Relaxed surfaces of HoWO4Cl (P4/nmm)

Miller indices refer to the conventional cell with roughly a = 7.3 Å, c = 5.3 Å. A slab's termination, or an adsorbate's site, needn't be the most stable one. Unless it was free, the lattice is the bulk crystal's, which may come from another functional.

A (001) slab (4 Cl, 4 Ho, 16 O and 4 W atoms), relaxed in r2SCAN:
28
Lattice="7.2694 0 0 0 7.2694 0 0 0 28.5231" pbc="T T F"
Cl 5.452 5.452 7.538
Ho 5.452 5.452 9.959
O 5.452 0.378 10.458
O 5.452 3.257 10.458
O 0.378 5.452 10.458
O 3.257 5.452 10.458
W 5.452 1.817 11.48
W 1.817 5.452 11.48
O 3.957 1.817 12.467
O 6.947 1.817 12.467
O 1.817 3.957 12.467
O 1.817 6.947 12.467
Ho 1.817 1.817 13.022
Cl 5.452 5.452 12.978
Cl 1.817 1.817 15.545
Ho 5.452 5.452 15.501
O 5.452 0.323 16.056
O 5.452 3.312 16.056
O 0.323 5.452 16.056
O 3.312 5.452 16.056
W 5.452 1.817 17.043
W 1.817 5.452 17.043
O 4.012 1.817 18.065
O 6.892 1.817 18.065
O 1.817 4.012 18.065
O 1.817 6.892 18.065
Ho 1.817 1.817 18.564
Cl 1.817 1.817 20.986
